Crystal record: KNaCuS2 (Cmc21)

KNaCuS2 was derived from KNaPdS2 (Cmc21; itself a constructed crystal) by replacing Pd by Cu.

r2SCAN: meta-GGA DFT, gave the structure
HSE06: hybrid DFT, at the r2SCAN geometry
PBEsol: plane-wave DFT, relaxed for itself
PET-OMAD-S: machine-learned potential, relaxed for itself

Computing times, on virtual CPUs of a shared Intel Xeon server
Method | k-points | One run
r2SCAN | 9×9×3 | 3.6 min on 2 CPUs
PBEsol | 9×9×3 | 3.3 min on 1 CPU
r2SCAN (second run) | 9×9×3 | 5 min on 1 CPU
HSE06 | 9×9×3 | 4 min on 8 CPUs
HISS | 9×9×3 | 4.7 min on 8 CPUs
PET-OMAD-S | n/a | under 1 s on 1 CPU
PBEsol+DMFT (w2dynamics) | 10×10×4 | not given
One run is the wall time to compute the 10-atom cell from scratch, at fixed geometry with those k-points, plus any analysis of its bands, orbitals and charges, which differs between methods. DMFT's k-points and times are for primitive cells, which can have fewer atoms, and one run covers its bands and all the iterations of its loop.

The formation energy's elemental references include the S8 molecule. HSE06 tends to make a metal's bands too wide and its moments too large, so a GGA is often nearer to measurement. The density of states is a broadened average over interpolated bands, and can be 20% or more from the value at the Fermi level itself.

{"space_group": "Cmc21 (No. 36)", "abc_angstrom": [3.495, 11.306, 11.139], "angles": [90, 90, 90], "sites": [["Na", "4a", 0, 0.5729, 0.2978], ["S", "4a", 0, 0.2734, 0.2683], ["S", "4a", 0, 0.4551, 0.0612], ["K", "4a", 0, 0.1761, 0.9981], ["Cu", "4a", 0, 0.1334, 0.6653]]}

At 0 K, PET-OMAD-S finds no imaginary vibration in a supercell of 40 atoms.

Property | Method and value
Formation energy (eV/atom) | r2SCAN gives −0.866, PBEsol gives −0.728, PET-OMAD-S gives −0.734
Volume per atom (Å³) | r2SCAN gives 22.01, PBEsol gives 21.54, PET-OMAD-S gives 21.48
Bulk modulus (GPa) | PET-OMAD-S gives 36
Density of states within 0.4 eV of E_F (states/eV per atom) | r2SCAN gives 0.39, HSE06 gives 0.34, PBEsol gives 0.38

It has no band gap in r2SCAN, and the states at the Fermi level are mainly S p and Cu d. It has none in HSE06 or HISS either. Dynamical mean-field theory (PBEsol+DMFT in w2dynamics; U = 9.4 eV and J = 0.98 eV on Cu d; a static U of 3 eV on S p) describes the paramagnet at 600 K. Such results depend on U and J, and some true Mott insulators stay metals. The paramagnet is a Fermi liquid. It has a mass enhancement of 1.0 and no large unscreened d moment.